Relaxed surfaces of Ta3Te2 (I4/mmm)

Miller indices refer to the conventional cell with roughly a = 3.5 Å, c = 19.0 Å. A slab's termination, or an adsorbate's site, needn't be the most stable one. Unless it was free, the lattice is the bulk crystal's, which may come from another functional.

A (001) slab with O added as an adsorbate (OTa12Te8), relaxed in RPBE with the first 12 atoms held:
21
Lattice="6.9607 0 0 0 6.9607 0 0 0 20.992" pbc="T T F"
Te 0 0 6.173
Te 3.48 0 6.173
Te 0 3.48 6.173
Te 3.48 3.48 6.173
Ta 1.74 1.74 7.738
Ta 5.221 1.74 7.738
Ta 1.74 5.221 7.738
Ta 5.221 5.221 7.738
Ta 0 0 9.246
Ta 3.48 0 9.246
Ta 0 3.48 9.246
Ta 3.48 3.48 9.246
Ta 5.221 5.221 10.746
Ta 5.218 1.738 10.791
Ta 1.738 5.218 10.791
Ta 1.737 1.737 10.885
Te 3.586 3.586 12.314
Te 6.85 3.59 12.315
Te 3.59 6.85 12.315
Te 6.852 6.852 12.314
O 1.734 1.734 12.779
